Relaxed structures: P63/mmc PtSn(10-10) on P-421c Pd4Se(100)

4 cells of PtSn(10-10) on 3 of Pd4Se(100), with [0001] along [010]; the film is strained by +3.1% and −3.9% in the plane and −0.1% along its normal. The learned potential PET-MAD placed the film on the substrate, for up to three pairs of terminations. DFT then relaxed up to 6 Å on each side of the interface, with the rest of the substrate held and the rest of the film rigid, and the same atoms of each slab alone.

The interface (60 Pd, 32 Pt, 15 Se and 32 Sn atoms), relaxed in r2SCAN+rVV10:
139
Lattice="5.255 0 0 0 17.0317 0 0 0 40.32" pbc="T T F"
Se 2.663 2.848 7.05
Se 2.663 8.525 7.05
Se 2.663 14.202 7.05
Pd 3.904 4.776 7.899
Pd 3.904 10.453 7.899
Pd 3.904 16.13 7.899
Pd 4.542 1.968 8.315
Pd 4.542 7.645 8.315
Pd 4.542 13.323 8.315
Pd 1.958 0.989 8.502
Pd 1.958 6.666 8.502
Pd 1.958 12.344 8.502
Pd 1.343 3.781 8.872
Pd 1.343 9.458 8.872
Pd 1.343 15.136 8.872
Se 0.043 0.04 9.671
Se 0.043 5.717 9.671
Se 0.043 11.395 9.671
Pd 3.79 3.745 10.415
Pd 3.79 9.422 10.415
Pd 3.79 15.1 10.415
Pd 3.337 0.883 10.954
Pd 3.337 6.561 10.954
Pd 3.337 12.238 10.954
Pd 0.687 1.99 11.098
Pd 0.687 7.667 11.098
Pd 0.687 13.345 11.098
Pd 1.206 4.79 11.623
Pd 1.206 10.468 11.623
Pd 1.206 16.145 11.623
Se 2.627 2.839 12.331
Se 2.627 8.516 12.331
Se 2.627 14.193 12.331
Pd 4.037 4.797 13.006
Pd 4.037 10.474 13.006
Pd 4.037 16.152 13.006
Pd 4.581 1.958 13.549
Pd 4.581 7.636 13.549
Pd 4.581 13.313 13.549
Pd 1.953 0.88 13.741
Pd 1.953 6.557 13.741
Pd 1.953 12.235 13.741
Pd 1.418 9.511 14.197
Pd 1.448 3.761 14.281
Pd 1.373 15.081 14.264
Se 0.005 5.627 14.969
Se 5.168 11.341 14.983
Se 5.235 17.002 14.976
Pd 3.755 15.043 15.595
Pd 3.852 3.723 15.707
Pd 3.766 9.315 15.659
Pd 3.311 0.932 16.142
Pd 0.805 7.695 16.056
Pd 3.294 6.469 16.18
Pd 3.216 12.285 16.166
Pd 0.751 2.016 16.263
Pd 0.583 13.339 16.356
Pd 1.186 10.484 16.885
Pd 1.202 16.213 16.971
Pd 1.077 4.937 17.101
Se 2.598 2.889 17.614
Se 2.424 8.422 17.717
Se 2.453 14.14 17.672
Pd 3.92 10.504 18.126
Pd 3.964 16.081 18.096
Pd 4.688 7.686 18.286
Pd 4.788 1.55 18.576
Pd 3.929 4.902 18.616
Pd 4.541 13.321 18.813
Pd 2.086 0.896 19.094
Pd 1.801 12.231 19.16
Pd 1.672 6.585 19.444
Pd 1.14 9.598 19.478
Pd 1.328 3.648 19.602
Pd 1.376 15.303 19.725
Sn 4.155 11.277 20.535
Sn 4.055 2.922 20.588
Sn 4.069 15.629 20.581
Sn 4.105 7.096 20.652
Pt 0.239 0.684 21.509
Pt 0.205 13.437 21.608
Pt 2.805 13.461 21.596
Pt 2.833 0.757 21.72
Pt 0.156 5.02 21.693
Pt 2.754 4.979 21.696
Pt 2.733 9.217 21.717
Pt 0.115 9.229 21.88
Sn 1.5 15.608 22.742
Sn 1.433 2.82 22.768
Sn 1.463 7.093 22.815
Sn 1.499 11.39 22.784
Sn 4.173 0.702 23.987
Sn 4.075 4.962 24.045
Sn 4.11 13.484 23.97
Sn 4.013 9.224 24.129
Pt 0.159 2.846 25.185
Pt 2.783 2.813 25.178
Pt 0.136 7.094 25.207
Pt 2.756 7.071 25.222
Pt 0.146 11.35 25.181
Pt 2.769 11.389 25.205
Pt 0.176 15.6 25.152
Pt 2.797 15.615 25.173
Sn 1.466 0.706 26.336
Sn 1.466 4.964 26.336
Sn 1.466 9.222 26.336
Sn 1.466 13.48 26.336
Sn 4.094 2.834 27.588
Sn 4.094 7.092 27.588
Sn 4.094 11.35 27.588
Sn 4.094 15.608 27.588
Pt 0.151 0.703 28.728
Pt 2.779 0.705 28.731
Pt 0.151 4.96 28.728
Pt 2.779 4.963 28.731
Pt 0.151 9.218 28.728
Pt 2.779 9.221 28.731
Pt 0.151 13.476 28.728
Pt 2.779 13.479 28.731
Sn 1.467 2.834 29.876
Sn 1.467 7.092 29.876
Sn 1.467 11.35 29.876
Sn 1.467 15.607 29.876
Sn 4.098 0.701 31.133
Sn 4.098 4.959 31.133
Sn 4.098 9.216 31.133
Sn 4.098 13.475 31.133
Pt 0.138 2.828 32.236
Pt 2.796 2.829 32.235
Pt 0.138 7.086 32.236
Pt 2.796 7.087 32.235
Pt 0.138 11.344 32.236
Pt 2.796 11.345 32.235
Pt 0.138 15.602 32.236
Pt 2.796 15.603 32.235
Sn 1.471 0.7 33.276
Sn 1.471 4.958 33.276
Sn 1.471 9.216 33.276
Sn 1.471 13.474 33.276

The strained slab of P63/mmc PtSn(10-10) alone (32 Pt and 32 Sn atoms), relaxed in r2SCAN+rVV10:
64
Lattice="5.255 0 0 0 17.0317 0 0 0 25.92" pbc="T T F"
Sn 4.097 2.841 6.628
Sn 4.097 7.099 6.628
Sn 4.097 11.357 6.628
Sn 4.097 15.615 6.628
Pt 0.16 0.712 7.743
Pt 2.778 0.712 7.742
Pt 0.16 4.97 7.743
Pt 2.778 4.97 7.742
Pt 0.16 9.228 7.743
Pt 2.778 9.228 7.742
Pt 0.16 13.486 7.743
Pt 2.778 13.486 7.742
Sn 1.469 2.841 8.757
Sn 1.469 7.099 8.757
Sn 1.469 11.357 8.757
Sn 1.469 15.615 8.757
Sn 4.096 0.714 10.075
Sn 4.096 4.971 10.075
Sn 4.096 9.229 10.075
Sn 4.096 13.487 10.075
Pt 0.161 2.842 11.18
Pt 2.776 2.843 11.182
Pt 0.161 7.101 11.18
Pt 2.776 7.101 11.182
Pt 0.161 11.358 11.18
Pt 2.776 11.358 11.182
Pt 0.161 15.616 11.18
Pt 2.776 15.616 11.182
Sn 1.468 0.714 12.334
Sn 1.468 4.972 12.334
Sn 1.468 9.23 12.334
Sn 1.468 13.488 12.334
Sn 4.097 2.842 13.586
Sn 4.097 7.1 13.586
Sn 4.097 11.358 13.586
Sn 4.097 15.616 13.586
Pt 0.154 0.71 14.726
Pt 2.782 0.713 14.729
Pt 0.154 4.968 14.726
Pt 2.782 4.971 14.729
Pt 0.154 9.226 14.726
Pt 2.782 9.229 14.729
Pt 0.154 13.484 14.726
Pt 2.782 13.487 14.729
Sn 1.469 2.841 15.873
Sn 1.469 7.099 15.873
Sn 1.469 11.357 15.873
Sn 1.469 15.615 15.873
Sn 4.101 0.709 17.13
Sn 4.101 4.966 17.13
Sn 4.101 9.224 17.13
Sn 4.101 13.482 17.13
Pt 0.141 2.836 18.233
Pt 2.798 2.837 18.232
Pt 0.141 7.094 18.233
Pt 2.798 7.095 18.232
Pt 0.141 11.352 18.233
Pt 2.798 11.353 18.232
Pt 0.141 15.61 18.233
Pt 2.798 15.611 18.232
Sn 1.473 0.708 19.274
Sn 1.473 4.966 19.274
Sn 1.473 9.224 19.274
Sn 1.473 13.482 19.274

The interface (60 Pd, 32 Pt, 15 Se and 32 Sn atoms), relaxed in r2SCAN+rVV10:
139
Lattice="5.255 0 0 0 17.0317 0 0 0 40.32" pbc="T T F"
Pd 3.844 4.692 7.148
Pd 3.844 10.369 7.148
Pd 3.844 16.046 7.148
Pd 4.522 2.062 7.699
Pd 4.522 7.739 7.699
Pd 4.522 13.416 7.699
Pd 2.035 1.083 7.854
Pd 2.035 6.76 7.854
Pd 2.035 12.438 7.854
Pd 1.436 3.743 8.116
Pd 1.436 9.42 8.116
Pd 1.436 15.097 8.116
Se 0.074 5.673 8.733
Se 0.074 11.35 8.733
Se 0.074 17.027 8.733
Pd 3.772 3.767 9.661
Pd 3.772 9.444 9.661
Pd 3.772 15.121 9.661
Pd 3.406 0.884 10.19
Pd 3.406 6.561 10.19
Pd 3.406 12.239 10.19
Pd 0.714 1.993 10.303
Pd 0.714 7.67 10.303
Pd 0.714 13.347 10.303
Pd 1.185 4.824 10.814
Pd 1.185 10.501 10.814
Pd 1.185 16.178 10.814
Se 2.608 2.839 11.558
Se 2.608 8.516 11.558
Se 2.608 14.193 11.558
Pd 4.037 4.797 12.214
Pd 4.037 10.474 12.214
Pd 4.037 16.152 12.214
Pd 4.581 1.958 12.758
Pd 4.581 7.636 12.758
Pd 4.581 13.313 12.758
Pd 1.953 0.88 12.95
Pd 1.953 6.557 12.95
Pd 1.953 12.235 12.95
Pd 1.41 3.719 13.493
Pd 1.41 9.396 13.493
Pd 1.41 15.073 13.493
Se 0.013 0.001 14.133
Se 0.012 5.738 14.164
Se 0.005 11.3 14.182
Pd 3.912 3.809 14.843
Pd 3.89 15.067 14.792
Pd 3.81 9.414 14.918
Pd 3.314 0.879 15.328
Pd 3.207 6.658 15.261
Pd 0.673 1.959 15.548
Pd 3.316 12.147 15.453
Pd 0.669 13.269 15.569
Pd 0.528 7.588 15.805
Pd 1.299 4.825 16.099
Pd 1.256 16.142 16.09
Pd 1.176 10.431 16.228
Se 2.662 2.86 16.633
Se 2.667 14.153 16.648
Se 2.571 8.381 16.849
Pd 4.139 5.37 17.361
Pd 4.066 16.187 17.369
Pd 3.892 10.358 17.654
Pd 4.61 1.949 18.021
Pd 1.993 0.989 18.142
Pd 4.722 13.585 18.096
Pd 1.443 6.356 18.45
Pd 2.276 12.453 18.513
Pd 4.115 7.752 18.732
Pd 1.722 15.175 18.707
Pd 1.242 9.181 18.844
Pd 2.536 3.685 19.017
Se 0.152 4.18 19.05
Se 0.204 11.477 19.145
Se 0.135 16.887 19.234
Sn 3.198 5.885 20.425
Sn 3.246 9.972 20.394
Sn 3.132 1.511 20.541
Sn 3.434 14.216 20.463
Pt 4.593 3.761 21.504
Pt 1.938 7.93 21.568
Pt 4.609 7.929 21.558
Pt 4.646 12.056 21.622
Pt 2.019 12.155 21.588
Pt 1.974 16.273 21.561
Pt 4.607 16.474 21.662
Pt 1.963 3.642 21.776
Sn 0.653 1.526 22.727
Sn 0.667 5.825 22.712
Sn 0.7 10.003 22.735
Sn 0.66 14.236 22.716
Sn 3.312 7.895 23.924
Sn 3.407 3.641 23.99
Sn 3.317 12.153 23.959
Sn 3.284 16.401 23.962
Pt 2.017 1.52 25.107
Pt 4.644 1.488 25.144
Pt 2.015 5.767 25.113
Pt 4.645 5.793 25.128
Pt 2.013 10.017 25.121
Pt 4.639 10.018 25.122
Pt 2.004 14.276 25.115
Pt 4.634 14.273 25.133
Sn 0.702 3.637 26.274
Sn 0.702 7.895 26.274
Sn 0.702 12.152 26.274
Sn 0.702 16.41 26.274
Sn 3.33 1.507 27.526
Sn 3.33 5.765 27.526
Sn 3.33 10.023 27.526
Sn 3.33 14.281 27.526
Pt 2.015 3.636 28.669
Pt 4.642 3.633 28.666
Pt 2.015 7.894 28.669
Pt 4.642 7.891 28.666
Pt 4.642 12.149 28.666
Pt 2.015 12.152 28.669
Pt 2.015 16.41 28.669
Pt 4.642 16.407 28.666
Sn 0.703 1.506 29.813
Sn 0.703 5.764 29.813
Sn 0.703 10.022 29.813
Sn 0.703 14.28 29.813
Sn 3.334 3.631 31.07
Sn 3.334 7.889 31.07
Sn 3.334 12.147 31.07
Sn 3.334 16.405 31.07
Pt 2.032 1.502 32.172
Pt 4.629 1.501 32.174
Pt 2.032 5.76 32.172
Pt 4.629 5.759 32.174
Pt 2.032 10.018 32.172
Pt 4.629 10.017 32.174
Pt 2.032 14.276 32.172
Pt 4.629 14.274 32.174
Sn 0.707 3.631 33.214
Sn 0.707 7.889 33.214
Sn 0.707 12.147 33.214
Sn 0.707 16.405 33.214
